Relaxed structures from a DFT study of interstitial H in amorphous In-Ga-Zn oxide (In:Ga:Zn = 1:1:2)

They can include metastable forms and reference structures, such as a clean host or a free molecule. Learned potentials proposed many of the starting structures, and made any amorphous part.

A periodic cell (Ga18HIn18O90Zn36, charge -1), relaxed in r2SCAN:
163
Lattice="12.8336 0 0 0 12.8336 0 0 0 12.8336" pbc="T T T"
O 7.561 9.36 0.025
O 3.051 7.166 0.092
Zn 4.868 7.994 0.094
O 11.461 5.325 0.17
O 8.117 5.928 0.209
Zn 5.644 12.732 0.386
Zn 11.882 1.615 0.531
Zn 3.423 10.823 0.748
O 7.587 12.748 0.684
Zn 8.047 7.688 0.971
Ga 8.343 1.684 1.114
O 3.79 2.023 1.114
O 12.44 12.645 1.113
O 0.637 7.084 1.198
O 10.091 7.827 1.207
O 0.903 2.304 1.349
O 1.756 9.989 1.287
Ga 2.284 0.981 1.395
O 10.158 1.4 1.394
O 9.805 10.637 1.353
Zn 7.774 10.774 1.353
O 5.562 4.614 1.487
Ga 2.223 6.189 1.484
O 4.748 11.788 1.75
In 11.602 6.502 1.947
O 5.397 7.779 1.911
In 10.721 12.344 2.204
Zn 4.145 3.512 2.265
Zn 10.34 9.186 2.583
O 2.556 4.748 2.657
O 7.874 2.201 2.813
Zn 0.759 3.564 2.798
In 6.298 6.011 2.803
Zn 1.114 8.831 2.795
O 7.938 7.233 2.873
O 2.598 7.458 3.032
O 2.377 0.248 3.07
O 7 10.584 3.114
O 12.175 4.974 3.229
O 12.024 8.462 3.173
Ga 4.321 8.144 3.324
Ga 5.272 11.167 3.376
Zn 1.034 11.88 3.555
O 9.184 12.443 3.624
O 12.041 12.327 3.849
Zn 6.542 2.931 3.938
O 4.174 9.816 4.017
O 4.646 2.778 4.07
Zn 3.71 0.904 4.301
O 9.366 9.431 4.271
Ga 8.36 10.97 4.293
In 9.085 1.527 4.442
O 4.862 6.633 4.361
O 1.098 10.127 4.373
O 7.036 4.852 4.471
In 2.913 5.779 4.525
Ga 8.432 7.842 4.516
O 0.707 3.28 4.722
O 5.215 12.482 4.656
Zn 12 9.537 4.811
O 9.756 6.573 4.94
Ga 12.568 4.815 5.053
Ga 8.793 5.036 5.236
O 1.051 6.149 5.308
O 9.324 3.342 5.378
Zn 2.737 9.991 5.415
O 7.204 1.566 5.58
Ga 11.697 12.573 5.632
O 7.064 7.868 5.716
O 10.326 0.872 6.022
O 3.074 1.471 6.027
O 7.729 11.397 5.973
Ga 6.459 12.777 5.989
Zn 1.253 2.139 6.149
O 11.122 10.856 6.085
In 4.39 2.973 6.298
O 3.739 5.005 6.278
In 6.086 5.939 6.286
O 12.157 8.234 6.313
O 0.401 0.358 6.444
O 2.745 8.2 6.365
O 11.642 4.98 6.622
Zn 10.781 6.776 6.619
Ga 1.009 7.494 6.551
O 2.895 11.475 6.683
Zn 7.881 2.963 6.858
O 8.133 5.402 6.945
Zn 7.037 9.314 7.007
O 6.115 3.786 7.107
Zn 9.406 11.296 7.185
O 5.15 9.74 7.32
Zn 11.884 9.803 7.537
Ga 1.425 12.182 7.609
Ga 4.107 8.25 7.699
Ga 4.357 11.359 7.738
O 5.694 12.642 7.657
O 1.369 3.393 7.752
O 8.74 9.607 7.781
Zn 10.402 1.538 7.86
Zn 2.801 4.719 7.977
O 5.337 6.919 8.011
O 0.668 10.631 8.135
Zn 12.469 4.112 8.182
O 0.744 6.897 8.256
O 8.989 2.869 8.444
O 3.936 3.034 8.466
O 10.107 6.78 8.473
O 10.2 12.458 8.483
In 8.952 5.036 8.835
O 11.765 2.343 8.976
O 1.66 0.408 9.147
Zn 2.291 2.279 9.108
O 3.12 8.55 9.233
In 5.717 3.594 9.27
O 11.524 9.159 9.318
In 9.345 8.731 9.527
Ga 1.988 7.174 9.561
O 3.999 11.669 9.551
O 2.971 5.64 9.656
In 11.841 7.061 9.701
O 6.718 1.829 9.751
Zn 6.227 6.865 9.844
In 5.829 12.816 9.843
O 7.084 5.041 9.881
Zn 12.807 1.057 10.038
O 12.381 5.034 10.015
Zn 0.254 10.305 9.979
H 5.32 9.306 10.116
O 7.459 8.298 10.223
Ga 10.506 12.093 10.231
In 8.552 2.364 10.592
Zn 11.381 3.478 10.645
Zn 3.67 9.941 10.556
O 9.621 4.246 10.747
O 12.296 12.091 10.73
O 6.903 11.382 10.837
Zn 2.863 0.061 10.881
O 0.802 7.278 10.981
O 9.632 10.617 10.997
O 9.55 0.613 11.131
O 2.498 2.104 11.055
O 10.256 7.523 11.148
Ga 6.517 9.603 11.233
O 1.785 10.206 11.207
O 4.984 3.853 11.374
O 4.805 0.472 11.628
In 3.625 5.484 11.612
O 12.46 2.26 11.661
O 5.434 6.569 11.665
Zn 8.379 12.052 11.831
Zn 0.193 5.559 11.947
Zn 4.211 2.261 12.07
Zn 9.797 5.782 12.127
Zn 1.339 2.982 12.328
O 4.597 9.826 12.334
In 6.652 4.687 12.429
In 10.32 9.236 12.461
O 12.313 9.611 12.462
O 7.737 2.748 12.555
In 1.318 8.539 12.588
In 0.51 11.402 12.646
O 1.901 4.814 12.661
O 2.307 12.542 12.829

A periodic cell (Ga18HIn18O90Zn36, charge -1), relaxed in HSE06:
163
Lattice="12.8336 0 0 0 12.8336 0 0 0 12.8336" pbc="T T T"
O 2.249 12.572 0.011
O 3.035 7.169 0.08
Zn 4.838 8.06 0.069
O 11.476 5.335 0.166
O 8.13 5.908 0.161
Zn 5.611 12.694 0.409
Zn 11.863 1.629 0.514
O 7.565 12.724 0.657
Zn 3.313 10.893 0.847
Zn 8.074 7.639 0.967
Ga 8.323 1.669 1.11
O 3.746 2.054 1.104
O 12.393 12.658 1.085
O 0.638 7.093 1.186
O 10.099 7.824 1.193
O 0.875 2.322 1.341
O 1.642 10.032 1.327
O 9.804 10.637 1.349
Zn 7.787 10.752 1.336
Ga 2.252 1.01 1.405
O 10.131 1.391 1.37
O 5.605 4.593 1.535
Ga 2.227 6.212 1.478
O 4.696 11.839 1.807
In 11.612 6.51 1.926
O 5.373 7.769 1.894
In 10.704 12.352 2.192
Zn 4.142 3.516 2.269
Zn 10.334 9.183 2.572
O 2.565 4.775 2.651
O 7.861 2.166 2.814
Zn 0.748 3.585 2.785
In 6.271 6.034 2.825
Zn 1.091 8.827 2.811
O 7.919 7.229 2.872
O 2.589 7.472 3.027
O 2.348 0.279 3.078
O 6.99 10.604 3.09
O 12.183 5.008 3.226
O 12.006 8.456 3.18
Ga 4.31 8.154 3.306
Ga 5.269 11.176 3.391
Zn 1.028 11.867 3.536
O 9.186 12.442 3.622
O 12.032 12.308 3.824
Zn 6.549 2.954 3.926
O 4.183 9.814 4.022
O 4.654 2.782 4.071
O 9.334 9.429 4.247
Zn 3.714 0.906 4.302
Ga 8.346 10.974 4.275
O 4.845 6.652 4.354
O 1.11 10.128 4.389
In 9.061 1.511 4.453
O 7.022 4.872 4.48
In 2.924 5.782 4.515
Ga 8.424 7.836 4.512
O 0.714 3.294 4.706
O 5.21 12.474 4.681
Zn 12.018 9.533 4.812
O 9.738 6.571 4.946
Ga 12.596 4.832 5.04
Ga 8.779 5.037 5.234
O 9.291 3.34 5.347
O 1.083 6.158 5.316
Zn 2.748 9.994 5.431
O 7.205 1.549 5.595
Ga 11.708 12.578 5.606
O 7.064 7.845 5.72
O 10.351 0.888 5.996
O 3.09 1.492 6.028
O 7.73 11.404 5.955
Ga 6.454 12.77 6.01
Zn 1.264 2.148 6.131
O 11.138 10.863 6.071
In 4.387 2.995 6.291
O 3.741 5.012 6.266
In 6.094 5.933 6.307
O 12.184 8.224 6.31
O 0.42 0.352 6.413
O 2.757 8.225 6.417
O 11.672 4.981 6.603
Zn 10.801 6.763 6.604
Ga 1.034 7.494 6.566
O 2.919 11.468 6.714
Zn 7.872 2.967 6.851
O 8.136 5.387 6.949
Zn 7.061 9.274 7.029
O 6.106 3.787 7.104
Zn 9.413 11.293 7.153
O 5.187 9.73 7.398
Zn 11.918 9.804 7.51
Ga 1.435 12.194 7.597
O 1.392 3.398 7.746
Ga 4.124 8.254 7.739
O 8.792 9.585 7.731
O 5.703 12.626 7.682
Ga 4.372 11.343 7.773
Zn 10.389 1.534 7.853
Zn 2.816 4.734 7.989
O 5.337 6.908 8.016
O 0.669 10.656 8.129
Zn 12.49 4.105 8.168
O 0.786 6.927 8.276
O 8.972 2.861 8.444
O 3.95 3.06 8.466
O 10.146 6.738 8.468
O 10.178 12.456 8.467
In 8.951 5.023 8.829
O 11.77 2.343 8.949
O 1.665 0.411 9.138
Zn 2.318 2.27 9.09
In 5.725 3.583 9.274
O 3.181 8.565 9.298
O 11.548 9.134 9.286
In 9.424 8.69 9.448
Ga 2.016 7.209 9.592
O 4.024 11.642 9.584
O 2.988 5.67 9.668
In 11.875 7.047 9.697
O 6.702 1.819 9.772
O 7.089 5.019 9.857
Zn 6.232 6.834 9.868
In 5.832 12.802 9.862
Zn 12.801 1.056 10.025
O 12.406 5.038 10.012
Zn 0.226 10.33 9.964
O 7.536 8.258 10.071
Ga 10.475 12.093 10.21
H 5.332 9.082 10.479
In 8.533 2.373 10.592
Zn 11.399 3.48 10.613
O 9.628 4.224 10.724
Zn 3.628 9.979 10.651
O 12.258 12.102 10.712
O 6.931 11.338 10.769
Zn 2.858 0.069 10.908
O 2.51 2.1 11.044
O 0.811 7.305 10.99
O 9.63 10.605 10.981
O 9.515 0.615 11.095
O 10.281 7.521 11.124
Ga 6.713 9.536 11.145
O 1.711 10.239 11.217
O 4.995 3.864 11.391
O 4.814 0.461 11.64
O 12.463 2.264 11.646
In 3.637 5.496 11.615
O 5.444 6.566 11.694
Zn 8.364 12.056 11.807
Zn 0.218 5.583 11.955
Zn 4.215 2.258 12.066
Zn 9.819 5.765 12.099
Zn 1.344 2.979 12.315
In 10.315 9.224 12.436
O 4.363 9.868 12.448
In 6.642 4.671 12.473
O 12.288 9.612 12.472
O 7.729 2.743 12.558
O 1.918 4.811 12.646
In 1.311 8.575 12.602
In 0.458 11.412 12.639
O 7.6 9.326 12.822

A periodic cell (Ga18HIn18O90Zn36, charge -1), relaxed in r2SCAN:
163
Lattice="12.8336 0 0 0 12.8336 0 0 0 12.8336" pbc="T T T"
O 2.244 12.587 0.021
O 11.452 5.393 0.144
O 3.052 7.174 0.098
Zn 4.892 7.889 0.104
O 7.84 9.338 0.088
Zn 5.746 12.348 0.118
O 8.109 5.924 0.214
Zn 11.859 1.7 0.552
O 7.642 12.726 0.714
Ga 8.348 1.671 1.129
O 3.642 2.1 1.133
Zn 8.111 7.63 1.09
O 12.509 12.728 1.116
O 0.644 7.129 1.24
O 10.117 7.857 1.265
Zn 3.1 11.223 1.348
Ga 2.139 1.063 1.397
O 10.173 1.41 1.403
O 0.821 2.388 1.414
O 1.643 10.032 1.355
O 9.943 10.682 1.386
Zn 7.943 10.823 1.422
O 5.521 4.636 1.482
Ga 2.217 6.197 1.505
O 4.92 11.487 1.612
O 5.441 7.777 1.91
In 11.602 6.526 1.958
In 10.837 12.389 2.25
Zn 4.123 3.533 2.306
Zn 10.36 9.221 2.649
O 2.52 4.765 2.705
O 7.942 2.237 2.809
In 6.294 5.97 2.837
Zn 0.736 3.656 2.899
Zn 1.111 8.815 2.874
O 2.532 12.82 2.88
O 7.926 7.205 2.963
O 2.624 7.489 3.036
O 7.129 10.589 3.139
O 12.16 5.026 3.211
O 12.036 8.505 3.228
Ga 4.356 8.14 3.328
Ga 5.398 11.142 3.367
O 9.318 12.526 3.647
Zn 1.106 11.863 3.676
O 12.144 12.356 3.909
O 4.699 2.749 4.022
Zn 6.582 2.826 3.97
O 4.243 9.823 4.027
Zn 3.782 0.872 4.216
O 9.359 9.472 4.325
Ga 8.44 11.089 4.341
In 9.329 1.694 4.358
O 4.862 6.609 4.364
O 7.1 4.779 4.457
O 1.16 10.107 4.465
O 5.349 12.54 4.55
O 10.037 3.678 4.609
In 2.841 5.832 4.589
Ga 8.445 7.871 4.582
O 0.224 3.015 4.675
Ga 11.848 4.369 4.946
Zn 12.016 9.556 4.868
O 9.768 6.615 4.978
Ga 8.88 4.994 5.089
O 0.992 6.016 5.373
O 7.547 1.745 5.542
Zn 2.808 9.945 5.486
O 2.849 1.564 5.721
Ga 11.733 12.604 5.689
O 7.122 7.717 5.832
O 7.807 11.649 5.947
Ga 6.472 0.181 6.036
O 10.507 1.086 5.991
Zn 1.09 2.144 6.132
O 11.123 10.891 6.116
In 4.328 2.865 6.286
O 3.746 4.942 6.255
In 6.082 5.821 6.268
O 2.738 8.133 6.399
O 12.152 8.244 6.352
H 5.36 1.326 6.506
Ga 0.968 7.386 6.531
O 0.421 0.291 6.576
Zn 10.814 6.779 6.625
O 11.519 4.93 6.688
O 3.001 11.469 6.731
O 8.28 5.002 6.836
Zn 7.738 2.988 7.014
O 6.014 3.849 7.175
Zn 7 9.125 7.157
Zn 9.333 11.318 7.175
O 5.144 9.583 7.341
Zn 11.932 9.835 7.551
Ga 4.09 8.112 7.712
Ga 1.503 12.122 7.678
O 1.346 3.356 7.756
O 8.707 9.609 7.761
Ga 4.481 11.247 7.762
O 5.99 12.301 7.787
Zn 10.438 1.54 7.878
Zn 2.8 4.669 7.938
O 5.365 6.823 8.017
Zn 12.479 4.129 8.173
O 0.75 10.562 8.206
O 0.708 6.958 8.298
O 10.211 12.454 8.436
O 9.003 2.806 8.467
O 3.895 2.959 8.47
O 10.034 6.808 8.469
In 9.018 4.986 8.805
O 11.794 2.334 9.009
O 1.718 0.361 9.223
Zn 2.242 2.287 9.157
In 5.65 3.597 9.302
O 3.245 8.422 9.333
O 11.472 9.18 9.317
In 9.293 8.742 9.511
Ga 1.973 7.139 9.589
O 4.067 11.545 9.562
O 6.695 1.829 9.742
O 2.906 5.565 9.661
In 11.799 7.093 9.701
O 7.119 5.022 9.822
In 5.841 12.792 9.844
Zn 6.218 6.81 9.858
O 12.338 5.068 10.004
Zn 0.217 10.253 10.033
Zn 12.831 1.056 10.067
O 7.242 8.481 10.061
Ga 10.506 12.092 10.18
In 8.528 2.373 10.59
Zn 11.39 3.475 10.641
Zn 3.593 9.926 10.565
O 9.627 4.238 10.748
O 12.283 12.087 10.718
Zn 2.858 0.064 10.916
O 0.778 7.303 11
O 9.587 10.643 10.966
O 9.583 0.638 11.081
O 2.477 2.134 11.096
O 10.142 7.563 11.133
O 6.799 11.458 11.165
O 1.782 10.196 11.258
O 4.976 3.803 11.396
Ga 6.719 9.604 11.417
O 4.755 0.444 11.607
In 3.608 5.441 11.611
O 12.473 2.282 11.68
O 5.451 6.46 11.657
Zn 0.182 5.578 11.926
O 4.946 9.477 11.868
Zn 8.477 12.116 11.875
Zn 4.204 2.215 12.132
Zn 9.776 5.768 12.114
Zn 1.334 3.019 12.368
O 12.283 9.618 12.37
In 6.641 4.652 12.466
In 10.271 9.253 12.483
O 7.739 2.731 12.56
In 1.308 8.557 12.626
In 0.453 11.422 12.631
O 1.88 4.851 12.686

A periodic cell (Ga18HIn18O90Zn36, charge -1), relaxed in HSE06:
163
Lattice="12.8336 0 0 0 12.8336 0 0 0 12.8336" pbc="T T T"
O 2.231 12.595 0.024
O 11.457 5.401 0.144
O 3.04 7.172 0.085
Zn 4.882 7.881 0.098
O 7.846 9.336 0.092
Zn 5.748 12.359 0.133
O 8.105 5.917 0.185
Zn 11.869 1.689 0.548
O 7.643 12.721 0.71
Ga 8.35 1.666 1.131
O 3.638 2.112 1.125
Zn 8.131 7.608 1.081
O 12.493 12.711 1.112
O 0.645 7.127 1.229
O 10.13 7.854 1.264
O 1.646 10.027 1.34
Ga 2.145 1.072 1.397
O 10.169 1.392 1.38
O 0.825 2.385 1.408
O 9.949 10.677 1.396
Zn 7.951 10.815 1.429
Zn 3.086 11.243 1.351
O 5.553 4.63 1.518
Ga 2.222 6.215 1.503
O 4.91 11.494 1.621
In 11.613 6.525 1.947
O 5.424 7.766 1.909
In 10.827 12.39 2.244
Zn 4.126 3.535 2.305
O 2.522 4.781 2.696
Zn 10.36 9.213 2.657
O 7.948 2.216 2.813
O 2.523 0.002 2.881
Zn 0.729 3.668 2.889
In 6.283 5.986 2.859
Zn 1.113 8.828 2.868
O 7.914 7.207 2.96
O 2.623 7.495 3.025
O 7.125 10.609 3.143
O 12.139 5.029 3.207
O 12.04 8.509 3.227
Ga 4.348 8.146 3.321
Ga 5.395 11.147 3.369
O 9.32 12.524 3.65
Zn 1.09 11.887 3.681
O 12.121 12.347 3.903
O 4.708 2.751 4.018
Zn 6.592 2.838 3.966
O 4.25 9.823 4.026
Zn 3.79 0.883 4.224
O 9.334 9.466 4.319
Ga 8.436 11.092 4.343
In 9.31 1.675 4.375
O 4.851 6.622 4.361
O 7.09 4.792 4.468
O 1.173 10.122 4.457
O 10.006 3.664 4.6
In 2.858 5.83 4.58
Ga 8.437 7.863 4.58
O 5.345 12.534 4.559
O 0.211 3.007 4.656
Ga 11.81 4.33 4.921
Zn 12.048 9.551 4.873
O 9.75 6.61 4.985
Ga 8.87 4.992 5.095
O 1.038 6.042 5.374
O 7.54 1.742 5.548
Zn 2.814 9.957 5.489
O 2.86 1.592 5.721
Ga 11.722 12.598 5.684
O 7.118 7.697 5.831
O 7.813 11.66 5.947
Ga 6.471 0.178 6.037
O 10.506 1.084 5.99
Zn 1.093 2.15 6.116
O 11.124 10.886 6.118
O 3.764 4.944 6.243
In 4.339 2.875 6.286
In 6.08 5.818 6.285
O 2.741 8.164 6.426
O 12.168 8.238 6.352
O 0.429 0.28 6.542
H 5.36 1.339 6.507
Ga 0.988 7.394 6.537
Zn 10.827 6.762 6.618
O 11.531 4.917 6.656
O 8.288 4.987 6.841
O 2.999 11.473 6.75
Zn 7.731 2.987 7.018
O 6.014 3.857 7.185
Zn 6.993 9.085 7.174
Zn 9.328 11.297 7.183
O 5.148 9.599 7.371
Zn 11.94 9.825 7.551
O 1.356 3.36 7.749
Ga 4.093 8.131 7.727
Ga 1.492 12.13 7.673
O 8.693 9.597 7.788
Ga 4.479 11.261 7.775
O 5.975 12.327 7.794
Zn 10.421 1.526 7.89
Zn 2.81 4.671 7.931
O 5.376 6.849 8.012
Zn 12.486 4.127 8.157
O 0.735 10.583 8.215
O 0.711 6.966 8.3
O 10.207 12.438 8.444
O 8.987 2.797 8.479
O 3.909 2.981 8.471
O 10.041 6.784 8.475
In 9.009 4.975 8.806
O 11.796 2.333 8.994
Zn 2.263 2.278 9.136
O 1.706 0.371 9.212
In 5.66 3.588 9.309
O 3.241 8.422 9.342
O 11.468 9.167 9.314
In 9.301 8.728 9.518
Ga 1.968 7.144 9.592
O 4.069 11.557 9.574
O 2.91 5.581 9.657
In 11.799 7.092 9.696
O 6.687 1.825 9.768
O 7.116 5.019 9.796
Zn 6.228 6.804 9.872
In 5.847 12.786 9.854
O 12.335 5.077 9.996
Zn 0.209 10.263 10.038
Zn 12.822 1.056 10.07
O 7.263 8.468 10.08
Ga 10.5 12.088 10.186
In 8.518 2.374 10.599
Zn 11.397 3.476 10.617
Zn 3.594 9.926 10.571
O 9.624 4.222 10.736
O 12.273 12.09 10.729
Zn 2.859 0.071 10.915
O 0.772 7.314 10.995
O 9.598 10.638 10.981
O 9.563 0.637 11.062
O 2.483 2.127 11.085
O 10.154 7.57 11.133
O 6.806 11.45 11.151
O 1.778 10.196 11.268
O 4.985 3.809 11.404
Ga 6.733 9.601 11.42
O 4.764 0.44 11.61
In 3.606 5.437 11.597
O 12.47 2.29 11.675
O 5.443 6.439 11.666
Zn 0.186 5.589 11.923
O 4.963 9.465 11.857
Zn 8.475 12.112 11.871
Zn 4.205 2.212 12.121
Zn 9.781 5.755 12.104
Zn 1.338 3.014 12.358
O 12.282 9.624 12.376
In 6.63 4.643 12.501
In 10.28 9.251 12.488
O 7.74 2.734 12.568
In 1.298 8.559 12.622
In 0.452 11.417 12.639
O 1.887 4.849 12.662

A periodic cell (Ga18HIn18O90Zn36, charge -1), relaxed in r2SCAN:
163
Lattice="12.8336 0 0 0 12.8336 0 0 0 12.8336" pbc="T T T"
O 11.458 5.401 0.137
O 3.044 7.177 0.069
Zn 4.884 7.922 0.054
O 2.259 12.527 0.08
O 8.096 5.994 0.182
O 7.241 0.107 0.671
O 12.289 12.815 0.858
Zn 5.247 0.307 1.001
Zn 8.079 7.715 1.047
Ga 8.211 1.71 1.125
O 0.65 7.08 1.242
O 10.11 7.852 1.212
Zn 3.087 11.027 1.172
Zn 7.844 11.058 1.154
O 10.003 1.397 1.339
O 3.951 1.83 1.286
O 9.85 10.73 1.347
Ga 2.233 0.979 1.447
O 1.095 2.38 1.423
O 1.574 9.979 1.372
O 5.562 4.583 1.478
Ga 2.251 6.19 1.476
O 4.808 11.405 1.645
In 11.594 6.513 1.946
O 5.419 7.76 1.875
In 10.783 12.439 2.183
Zn 4.17 3.491 2.307
Zn 10.386 9.256 2.533
O 2.619 4.749 2.647
O 7.856 2.281 2.829
Zn 0.772 3.596 2.817
In 6.319 5.964 2.795
O 7.948 7.184 2.902
Zn 1.105 8.746 2.895
O 7.117 10.591 2.943
O 2.47 0.036 3.019
O 2.617 7.434 3.036
O 12.221 5.014 3.245
O 12.012 8.454 3.198
Ga 4.34 8.089 3.308
Ga 5.371 11 3.327
O 9.249 12.465 3.62
Zn 1.102 11.786 3.706
O 12.117 12.313 3.801
Zn 6.525 2.913 4.006
O 4.632 2.756 4.108
O 4.264 9.732 4.081
O 9.414 9.408 4.244
Ga 8.416 10.951 4.192
Zn 3.702 0.877 4.287
O 4.875 6.589 4.334
In 9.114 1.561 4.396
O 5.252 12.485 4.4
O 7.01 4.837 4.516
In 2.963 5.69 4.546
Ga 8.446 7.844 4.527
O 1.147 10.039 4.481
O 0.799 3.346 4.749
Zn 11.954 9.514 4.826
O 9.741 6.558 4.98
Ga 12.634 4.87 5.062
Ga 8.755 5.038 5.292
O 9.309 3.347 5.432
O 1.141 6.181 5.351
O 7.23 1.508 5.493
Zn 2.831 9.986 5.492
Ga 11.729 12.581 5.589
O 7.042 7.895 5.69
O 7.643 11.294 5.834
Ga 6.419 12.718 5.794
O 10.386 0.916 5.966
O 3.084 1.436 6.006
O 11.122 10.882 6.065
Zn 1.286 2.151 6.171
O 0.477 0.319 6.347
O 3.894 4.941 6.283
In 6.047 5.943 6.282
O 12.183 8.238 6.325
In 4.462 2.853 6.387
O 2.817 8.222 6.452
O 11.694 5.016 6.616
Zn 10.817 6.791 6.615
Ga 1.064 7.551 6.578
O 2.987 11.474 6.727
Zn 7.924 2.821 6.849
Zn 7.051 9.405 6.906
O 8.054 5.442 6.971
O 6.196 3.571 7.234
Zn 9.439 11.36 7.205
O 5.219 9.806 7.498
Zn 11.901 9.844 7.529
O 5.625 12.775 7.453
Ga 1.476 12.172 7.579
O 1.475 3.423 7.747
O 8.793 9.616 7.688
Zn 10.476 1.571 7.813
Ga 4.174 8.3 7.777
Ga 4.405 11.458 7.897
Zn 2.953 4.713 7.999
O 5.326 6.888 8.022
Zn 12.588 4.18 8.141
O 0.718 10.614 8.122
O 0.77 6.996 8.287
O 8.987 2.823 8.48
O 3.984 3.005 8.543
O 10.1 6.75 8.46
O 10.47 12.483 8.454
In 7.434 12.646 8.744
In 8.912 5.006 8.812
O 11.845 2.408 8.871
O 1.677 0.438 9.076
Zn 2.327 2.279 9.153
O 11.509 9.162 9.289
In 5.816 3.314 9.374
O 3.258 8.481 9.37
In 9.297 8.638 9.396
Ga 2.009 7.183 9.606
O 3.946 11.609 9.647
O 2.929 5.612 9.679
In 11.84 7.1 9.705
Zn 6.188 6.771 9.833
Zn 0.017 1.068 9.939
O 7.075 4.929 9.919
O 6.862 1.539 10.034
O 12.437 5.092 9.976
O 7.286 8.386 10.046
Zn 0.246 10.307 9.958
Ga 10.53 12.215 10.249
Zn 11.44 3.529 10.515
Zn 3.576 9.984 10.597
In 8.687 2.426 10.668
O 9.688 4.316 10.714
O 7.2 11.354 10.664
O 12.33 12.095 10.696
O 9.605 10.651 10.788
H 8.627 10.997 10.829
Zn 3.081 0.051 10.86
O 0.785 7.29 11.001
O 2.484 2.038 11.121
O 10.152 7.589 11.098
O 9.895 0.827 11.214
Ga 6.73 9.642 11.284
O 1.731 10.165 11.279
O 4.98 3.769 11.403
Zn 6.596 0.136 11.52
O 12.458 2.284 11.561
In 3.61 5.415 11.607
O 5.434 6.459 11.645
O 4.994 9.516 11.827
O 4.779 0.424 11.913
Zn 0.208 5.538 11.925
Zn 4.166 2.233 12.127
Zn 9.785 5.833 12.118
Zn 1.25 2.919 12.383
In 6.651 4.708 12.406
In 10.189 9.29 12.445
O 12.203 9.641 12.422
O 7.752 2.828 12.55
In 1.206 8.542 12.628
In 0.429 11.44 12.597
Zn 11.25 1.341 12.698
O 1.892 4.784 12.665
O 7.86 9.408 12.813
